Relaxed structures: I-42d CuGaS2(110) on P-3m1 Mg3Nb6O11(11-20)

2 cells of CuGaS2(110) on 1 of Mg3Nb6O11(11-20), with [1-10] along [0001]; the film is strained by −0.1% and −0.8% in the plane and +0.3% along its normal. The learned potential PET-MAD placed the film on the substrate, for up to three pairs of terminations. DFT then relaxed up to 6 Å on each side of the interface, with the rest of the substrate held and the rest of the film rigid, and the same atoms of each slab alone.

The interface (24 Cu, 24 Ga, 24 Mg, 48 Nb, 88 O and 48 S atoms), relaxed in r2SCAN+rVV10:
256
Lattice="7.4452 0 0 0 10.4464 0 0 0 60.48" pbc="T T F"
O 3.658 7.537 6.772
O 6.108 5.948 6.995
Nb 2.503 5.977 7.006
O 1.209 4.414 7.056
Nb 4.928 4.416 7.081
Nb 4.832 6.92 8.226
O 1.42 1.797 8.401
O 6.13 3.493 8.389
Nb 2.464 3.58 8.364
Mg 7.411 5.221 8.411
O 1.257 6.822 8.374
O 6.076 8.611 8.478
O 3.76 0.022 8.56
Mg 0.495 8.549 8.646
Mg 7.008 1.827 8.663
O 1.292 4.392 9.821
Nb 4.828 4.425 9.758
Nb 2.607 6.022 9.768
O 6.141 6.022 9.767
Nb 2.61 0.809 9.902
O 3.705 2.615 9.916
O 3.736 7.825 9.867
Nb 4.866 9.627 9.92
O 6.185 0.785 10.022
O 1.282 9.648 9.994
O 1.264 1.629 11.406
Nb 4.85 1.601 11.412
Mg 0.564 3.468 11.445
O 6.044 3.484 11.377
O 3.733 5.238 11.387
Mg 6.85 6.945 11.387
O 1.388 6.967 11.367
Nb 2.601 8.847 11.41
O 6.181 8.809 11.425
Mg 0.005 10.434 11.436
Nb 2.581 0.807 12.797
O 6.161 0.816 12.813
O 1.284 9.631 12.813
Nb 4.864 9.64 12.797
O 3.723 2.612 12.908
O 3.723 7.835 12.908
O 1.284 4.408 13.003
Nb 4.864 4.416 13.018
Nb 2.581 6.03 13.018
O 6.161 6.039 13.003
O 3.723 0 14.416
O 1.393 1.741 14.416
Mg 6.878 1.741 14.416
Nb 2.581 3.61 14.416
O 6.161 3.592 14.416
Mg 0 5.223 14.416
Nb 4.864 6.837 14.416
O 1.284 6.854 14.416
Mg 0.567 8.705 14.416
O 6.053 8.705 14.416
O 1.284 4.408 15.828
Nb 4.864 4.416 15.813
Nb 2.581 6.03 15.813
O 6.161 6.039 15.828
O 3.723 2.612 15.923
O 3.723 7.835 15.923
Nb 2.581 0.807 16.034
O 6.161 0.816 16.019
O 1.284 9.631 16.019
Nb 4.864 9.64 16.034
Mg 0 0 17.431
O 1.284 1.631 17.431
Nb 4.864 1.614 17.431
Mg 0.567 3.482 17.431
O 6.053 3.482 17.431
O 3.723 5.223 17.431
O 1.393 6.964 17.431
Mg 6.878 6.964 17.431
Nb 2.581 8.833 17.431
O 6.161 8.815 17.431
Nb 2.581 0.807 18.829
O 6.161 0.816 18.844
O 1.284 9.631 18.844
Nb 4.864 9.64 18.829
O 3.723 2.612 18.939
O 3.723 7.835 18.939
O 1.284 4.408 19.034
Nb 4.864 4.416 19.049
Nb 2.581 6.03 19.049
O 6.161 6.039 19.034
O 3.723 0 20.447
O 1.393 1.741 20.447
Mg 6.878 1.741 20.447
Nb 2.581 3.61 20.447
O 6.161 3.592 20.447
Mg 0 5.223 20.447
Nb 4.864 6.837 20.447
O 1.284 6.854 20.447
Mg 0.567 8.705 20.447
O 6.053 8.705 20.447
Nb 4.864 4.416 21.844
Nb 2.581 6.03 21.844
O 1.284 4.408 21.859
O 6.161 6.039 21.859
O 6.161 0.816 22.05
O 3.723 2.612 21.955
O 3.723 7.835 21.955
O 1.284 9.631 22.05
Nb 2.581 0.807 22.065
Nb 4.864 9.64 22.065
Mg 0 0 23.462
O 1.284 1.631 23.462
Nb 4.864 1.614 23.462
Mg 0.567 3.482 23.462
O 6.053 3.482 23.462
O 3.723 5.223 23.462
O 1.393 6.964 23.462
Mg 6.878 6.964 23.462
Nb 2.581 8.833 23.462
O 6.161 8.815 23.462
Nb 2.581 0.807 24.86
O 6.161 0.816 24.875
O 1.284 9.631 24.875
Nb 4.864 9.64 24.86
O 3.723 2.612 24.97
O 3.723 7.835 24.97
O 1.284 4.408 25.066
Nb 4.864 4.416 25.081
Nb 2.581 6.03 25.081
O 6.161 6.039 25.066
O 6.167 3.597 26.427
O 1.271 6.834 26.429
Nb 4.89 6.85 26.444
Mg 0.577 8.675 26.446
O 6.063 8.687 26.429
O 3.724 0.015 26.458
O 1.399 1.747 26.484
Mg 6.871 1.739 26.497
Nb 2.577 3.577 26.456
Mg 0.015 5.206 26.486
O 1.317 4.348 27.909
Nb 2.576 6.004 27.885
O 6.204 6.015 27.918
O 3.769 7.794 27.915
O 6.128 0.782 28.046
O 3.722 2.593 28.009
Nb 4.995 4.314 28.043
Nb 4.877 9.64 28.042
O 1.336 9.655 27.979
Nb 2.603 0.828 28.136
O 3.813 5.241 29.178
O 1.411 7.049 29.185
O 6.16 3.315 29.263
O 6.196 8.74 29.325
Nb 2.533 8.767 29.355
Mg 0.024 10.429 29.411
O 1.322 1.53 29.545
Mg 6.984 6.98 29.454
Nb 4.82 1.607 29.602
Mg 0.636 3.378 29.588
O 6.15 0.712 30.737
O 1.29 9.433 30.669
Nb 5.037 9.565 30.833
Nb 2.589 0.576 31.012
O 3.561 2.434 31.098
S 0.961 4.57 31.729
Ga 2.968 3.701 32.368
S 4.71 5.217 32.619
Ga 6.754 8.66 32.708
S 4.127 10.299 32.932
S 0.634 0.203 32.981
Cu 6.665 4.07 33.016
Cu 2.259 9.2 33.369
S 2.728 2.697 34.549
Ga 4.56 6.323 34.601
Cu 4.493 1.257 34.719
S 6.37 2.597 34.707
Ga 0.879 1.395 34.833
S 2.591 7.567 34.776
S 6.333 7.752 34.805
Cu 0.661 6.553 35.184
Cu 2.735 3.77 36.573
Ga 6.312 3.805 36.631
S 4.512 5.168 36.595
Ga 2.669 9.02 36.609
S 0.834 10.388 36.625
S 4.527 10.364 36.589
S 0.814 4.994 36.706
Cu 6.409 9.091 36.652
Cu 0.801 1.191 38.502
Ga 4.52 1.188 38.502
S 2.659 2.509 38.497
S 6.385 2.505 38.504
Ga 0.797 6.411 38.502
Cu 4.523 6.414 38.502
S 2.663 7.728 38.504
S 6.381 7.732 38.497
Ga 2.659 3.799 40.385
Cu 6.384 3.802 40.381
S 0.797 5.12 40.389
S 4.523 5.118 40.382
Cu 2.662 9.025 40.381
Ga 6.382 9.023 40.385
S 0.801 10.341 40.382
S 4.519 10.343 40.389
Ga 0.797 1.188 42.266
Cu 4.523 1.191 42.266
S 2.663 2.505 42.268
S 6.381 2.509 42.261
Cu 0.801 6.414 42.266
Ga 4.52 6.411 42.266
S 2.659 7.732 42.261
S 6.385 7.728 42.268
Cu 2.662 3.802 44.145
Ga 6.382 3.799 44.149
S 0.801 5.118 44.146
Ga 2.659 9.023 44.149
Cu 6.384 9.025 44.145
S 4.523 10.341 44.146
S 4.519 5.12 44.153
S 0.797 10.343 44.153
Cu 0.801 1.191 46.03
Ga 4.52 1.188 46.03
S 2.659 2.509 46.025
S 6.385 2.505 46.032
Ga 0.797 6.411 46.03
Cu 4.523 6.414 46.03
S 2.663 7.728 46.032
S 6.381 7.732 46.025
Ga 2.659 3.799 47.913
Cu 6.384 3.802 47.909
S 0.797 5.12 47.917
S 4.523 5.118 47.91
Cu 2.662 9.025 47.909
Ga 6.382 9.023 47.913
S 0.801 10.341 47.91
S 4.519 10.343 47.917
Ga 0.778 1.18 49.791
Cu 4.534 1.201 49.803
S 2.651 2.494 49.807
S 6.386 2.528 49.786
Cu 0.812 6.424 49.803
Ga 4.501 6.403 49.791
S 6.374 7.718 49.807
S 2.663 7.751 49.786
S 4.49 5.066 51.641
S 0.767 10.289 51.641
Ga 6.428 3.854 51.675
S 0.891 5.088 51.669
Ga 2.705 9.078 51.675
S 4.613 10.311 51.669
Cu 2.708 3.558 51.859
Cu 6.43 8.781 51.859
Cu 0.851 1.569 53.027
Ga 4.395 1.647 53.035
Cu 4.573 6.792 53.027
Ga 0.672 6.87 53.035
S 6.362 2.594 53.557
S 2.64 7.817 53.557
S 2.624 2.539 53.891
S 6.346 7.763 53.891

The strained slab of I-42d CuGaS2(110) alone (24 Cu, 24 Ga and 48 S atoms), relaxed in r2SCAN+rVV10:
96
Lattice="7.4452 0 0 0 10.4464 0 0 0 34.56" pbc="T T F"
S 0.779 5.052 6.599
S 4.502 10.275 6.599
S 4.529 5.085 6.915
S 0.806 10.309 6.915
Ga 2.554 4.142 7.435
Cu 6.463 4.065 7.443
Cu 2.741 9.289 7.443
Ga 6.277 9.365 7.435
Cu 4.585 0.874 8.617
Cu 0.862 6.097 8.617
Ga 0.863 1.125 8.801
S 2.77 2.37 8.818
S 6.374 2.351 8.848
Ga 4.586 6.348 8.801
S 2.651 7.574 8.848
S 6.493 7.593 8.818
Cu 2.698 3.704 10.683
Ga 6.386 3.691 10.702
S 0.814 5.003 10.677
S 4.546 5.036 10.698
Ga 2.663 8.914 10.702
Cu 6.421 8.927 10.683
S 4.537 10.227 10.677
S 0.824 10.259 10.698
Cu 0.824 1.085 12.576
Ga 4.544 1.081 12.576
S 2.682 2.403 12.571
S 6.409 2.399 12.578
Ga 0.821 6.305 12.576
Cu 4.547 6.308 12.576
S 2.686 7.622 12.578
S 6.405 7.626 12.571
Ga 2.683 3.693 14.459
Cu 6.408 3.696 14.455
S 0.82 5.013 14.463
S 4.547 5.012 14.456
Cu 2.685 8.919 14.455
Ga 6.406 8.916 14.459
S 0.824 10.235 14.456
S 4.543 10.237 14.463
Ga 0.821 1.081 16.34
Cu 4.547 1.085 16.34
S 2.686 2.399 16.342
S 6.405 2.403 16.335
Cu 0.824 6.308 16.34
Ga 4.544 6.305 16.34
S 2.682 7.626 16.335
S 6.409 7.622 16.342
Cu 2.685 3.696 18.219
Ga 6.406 3.693 18.223
S 0.824 5.012 18.22
S 4.543 5.013 18.227
Ga 2.683 8.916 18.223
Cu 6.408 8.919 18.219
S 0.82 10.237 18.227
S 4.547 10.235 18.22
Cu 0.824 1.085 20.104
Ga 4.544 1.081 20.104
S 2.682 2.403 20.099
S 6.409 2.399 20.106
Ga 0.821 6.305 20.104
Cu 4.547 6.308 20.104
S 2.686 7.622 20.106
S 6.405 7.626 20.099
Ga 2.683 3.693 21.987
Cu 6.408 3.696 21.983
S 0.82 5.013 21.991
S 4.547 5.012 21.984
Cu 2.685 8.919 21.983
Ga 6.406 8.916 21.987
S 0.824 10.235 21.984
S 4.543 10.237 21.991
Ga 0.802 1.074 23.865
Cu 4.558 1.095 23.877
S 2.675 2.388 23.882
S 6.409 2.422 23.86
Cu 0.835 6.318 23.877
Ga 4.524 6.297 23.865
S 2.687 7.645 23.86
S 6.397 7.611 23.882
Ga 6.451 3.748 25.749
S 0.914 4.982 25.743
S 4.513 4.959 25.715
Ga 2.729 8.971 25.749
S 0.791 10.183 25.715
S 4.637 10.205 25.743
Cu 2.731 3.452 25.934
Cu 6.454 8.675 25.934
Cu 0.874 1.463 27.101
Ga 4.418 1.54 27.109
Cu 4.597 6.686 27.101
Ga 0.696 6.764 27.109
S 6.386 2.487 27.631
S 2.663 7.711 27.631
S 2.647 2.433 27.965
S 6.37 7.656 27.965

The interface (24 Cu, 24 Ga, 24 Mg, 48 Nb, 88 O and 48 S atoms), relaxed in r2SCAN+rVV10:
256
Lattice="7.4452 0 0 0 10.4464 0 0 0 60.48" pbc="T T F"
O 3.36 2.787 6.901
O 1.519 9.88 6.934
O 5.851 6.064 7.124
Nb 2.561 0.895 7.329
Nb 4.476 4.547 7.334
O 1.063 1.83 8.312
O 6.064 3.672 8.335
Mg 0.649 8.715 8.302
Mg 7.358 5.335 8.417
O 1.22 6.824 8.431
O 3.892 0.141 8.494
Mg 6.628 1.854 8.579
Nb 5.04 6.979 8.646
O 6.133 8.717 8.553
Nb 2.539 3.366 8.733
O 1.142 4.41 9.743
Nb 2.537 6.091 9.652
Nb 4.819 4.478 9.943
O 3.629 7.898 9.865
Nb 2.508 0.838 10.041
O 6.176 6.076 9.96
Nb 4.882 9.645 10.049
O 1.285 9.654 10.041
O 6.153 0.839 10.114
O 3.724 2.655 10.141
O 1.466 6.941 11.417
O 1.283 1.658 11.479
Mg 0.563 3.521 11.491
O 6.056 3.477 11.477
O 3.673 5.275 11.481
Mg 6.956 7.014 11.546
O 6.172 8.821 11.496
Nb 2.594 8.85 11.474
Mg 0.002 10.436 11.493
Nb 4.865 1.597 11.552
Nb 2.581 0.807 12.891
O 6.161 0.816 12.906
O 1.284 9.631 12.906
Nb 4.864 9.64 12.891
O 3.723 2.612 13.001
O 3.723 7.835 13.001
O 1.284 4.408 13.096
Nb 4.864 4.416 13.112
Nb 2.581 6.03 13.112
O 6.161 6.039 13.096
O 3.723 0 14.509
O 1.393 1.741 14.509
Mg 6.878 1.741 14.509
Nb 2.581 3.61 14.509
O 6.161 3.592 14.509
Mg 0 5.223 14.509
Nb 4.864 6.837 14.509
O 1.284 6.854 14.509
Mg 0.567 8.705 14.509
O 6.053 8.705 14.509
O 1.284 4.408 15.922
Nb 4.864 4.416 15.907
Nb 2.581 6.03 15.907
O 6.161 6.039 15.922
O 3.723 2.612 16.017
O 3.723 7.835 16.017
Nb 2.581 0.807 16.127
O 6.161 0.816 16.112
O 1.284 9.631 16.112
Nb 4.864 9.64 16.127
Mg 0 0 17.525
O 1.284 1.631 17.525
Nb 4.864 1.614 17.525
Mg 0.567 3.482 17.525
O 6.053 3.482 17.525
O 3.723 5.223 17.525
O 1.393 6.964 17.525
Mg 6.878 6.964 17.525
Nb 2.581 8.833 17.525
O 6.161 8.815 17.525
Nb 2.581 0.807 18.922
O 6.161 0.816 18.937
O 1.284 9.631 18.937
Nb 4.864 9.64 18.922
O 3.723 2.612 19.032
O 3.723 7.835 19.032
O 1.284 4.408 19.128
Nb 4.864 4.416 19.143
Nb 2.581 6.03 19.143
O 6.161 6.039 19.128
O 3.723 0 20.54
O 1.393 1.741 20.54
Mg 6.878 1.741 20.54
Nb 2.581 3.61 20.54
O 6.161 3.592 20.54
Mg 0 5.223 20.54
Nb 4.864 6.837 20.54
O 1.284 6.854 20.54
Mg 0.567 8.705 20.54
O 6.053 8.705 20.54
Nb 4.864 4.416 21.938
Nb 2.581 6.03 21.938
O 3.723 2.612 22.048
O 1.284 4.408 21.953
O 6.161 6.039 21.953
O 3.723 7.835 22.048
O 6.161 0.816 22.143
O 1.284 9.631 22.143
Nb 2.581 0.807 22.158
Nb 4.864 9.64 22.158
Mg 0 0 23.556
O 1.284 1.631 23.556
Nb 4.864 1.614 23.556
Mg 0.567 3.482 23.556
O 6.053 3.482 23.556
O 3.723 5.223 23.556
O 1.393 6.964 23.556
Mg 6.878 6.964 23.556
Nb 2.581 8.833 23.556
O 6.161 8.815 23.556
Nb 2.581 0.807 24.953
O 6.161 0.816 24.968
O 1.284 9.631 24.968
Nb 4.864 9.64 24.953
O 3.723 2.612 25.064
O 3.723 7.835 25.064
O 1.284 4.408 25.159
Nb 4.864 4.416 25.174
Nb 2.581 6.03 25.174
O 6.161 6.039 25.159
Mg 6.931 1.805 26.489
O 1.261 6.863 26.543
O 1.452 1.717 26.588
Nb 2.586 3.628 26.579
O 6.151 3.618 26.579
Mg 7.435 5.223 26.605
Nb 4.863 6.842 26.557
Mg 0.547 8.708 26.562
O 6.034 8.694 26.573
O 3.688 10.42 26.557
Nb 2.552 6.053 27.949
O 6.182 0.777 27.983
O 1.303 4.404 28.017
O 6.162 6.099 28.034
O 3.666 2.665 28.115
Nb 4.867 4.473 28.06
O 3.727 7.819 28.05
Nb 2.569 0.799 28.228
O 1.252 9.56 28.222
Nb 4.839 9.619 28.196
Nb 5.093 1.737 29.331
Mg 0.012 0.063 29.477
O 1.357 1.53 29.481
O 6.163 3.517 29.454
O 3.711 5.273 29.539
O 1.3 6.929 29.591
Nb 2.613 8.739 29.559
O 6.152 8.916 29.614
Mg 0.665 3.351 29.671
Mg 6.765 7.066 29.655
O 6.267 1.009 30.674
Nb 2.408 5.95 30.936
Nb 4.764 10.103 30.91
O 1.871 4.071 31.182
O 2.854 9.484 31.257
S 4.207 6.761 32.426
S 4.162 1.669 32.52
S 0.506 6.817 32.472
Ga 6.514 8.822 32.562
Ga 2.275 2.903 32.664
S 0.505 1.53 32.769
Cu 2.347 8.091 32.805
Cu 6.029 2.586 33.216
Ga 4.229 5.579 34.443
Cu 4.402 0.444 34.466
S 2.384 4.259 34.52
S 6.167 4.347 34.541
Cu 0.586 5.676 34.452
S 2.512 9.507 34.577
Ga 0.624 0.382 34.701
S 6.216 9.509 34.759
S 4.33 1.686 36.426
Cu 2.496 3.018 36.427
Ga 6.185 3.022 36.434
S 4.312 6.842 36.383
S 0.619 6.878 36.421
S 0.63 1.734 36.522
Cu 6.177 8.116 36.535
Ga 2.487 8.197 36.456
Cu 0.601 0.383 38.328
Ga 4.327 0.387 38.328
S 2.465 4.288 38.323
S 6.184 4.293 38.33
Ga 0.604 5.61 38.328
Cu 4.323 5.607 38.328
S 2.461 9.516 38.33
S 6.188 9.511 38.323
S 0.601 1.68 40.208
S 4.327 1.678 40.215
Ga 2.465 2.998 40.211
Cu 6.185 2.995 40.207
S 0.605 6.901 40.215
S 4.323 6.903 40.208
Cu 2.462 8.219 40.207
Ga 6.187 8.221 40.211
Ga 0.604 0.387 42.092
Cu 4.323 0.383 42.092
S 2.461 4.293 42.094
S 6.188 4.288 42.087
Cu 0.601 5.607 42.092
Ga 4.327 5.61 42.092
S 2.465 9.511 42.087
S 6.184 9.516 42.094
S 0.605 1.678 43.979
S 4.323 1.68 43.972
Cu 2.462 2.995 43.971
Ga 6.187 2.998 43.975
S 0.601 6.903 43.972
S 4.327 6.901 43.979
Ga 2.465 8.221 43.975
Cu 6.185 8.219 43.971
Cu 0.601 0.383 45.856
Ga 4.327 0.387 45.856
S 2.465 4.288 45.851
S 6.184 4.293 45.858
Ga 0.604 5.61 45.856
Cu 4.323 5.607 45.856
S 2.461 9.516 45.858
S 6.188 9.511 45.851
S 0.601 1.68 47.736
S 4.327 1.678 47.743
Ga 2.465 2.998 47.739
Cu 6.185 2.995 47.735
S 0.605 6.901 47.743
S 4.323 6.903 47.736
Cu 2.462 8.219 47.735
Ga 6.187 8.221 47.739
Ga 0.623 0.394 49.617
Cu 4.312 0.373 49.629
S 2.473 4.303 49.633
S 6.183 4.269 49.612
Cu 0.59 5.596 49.629
Ga 4.346 5.617 49.617
S 2.461 9.492 49.612
S 6.195 9.526 49.633
S 0.634 1.732 51.467
S 4.233 1.71 51.495
Ga 6.141 2.943 51.5
S 0.511 6.933 51.495
S 4.357 6.955 51.467
Ga 2.419 8.166 51.5
Cu 2.416 3.239 51.685
Cu 6.139 8.463 51.685
Cu 0.551 0.005 52.853
Ga 0.729 5.151 52.861
Cu 4.273 5.229 52.853
Ga 4.452 10.374 52.861
S 6.207 4.204 53.383
S 2.484 9.427 53.383
S 2.5 4.258 53.717
S 6.223 9.481 53.717
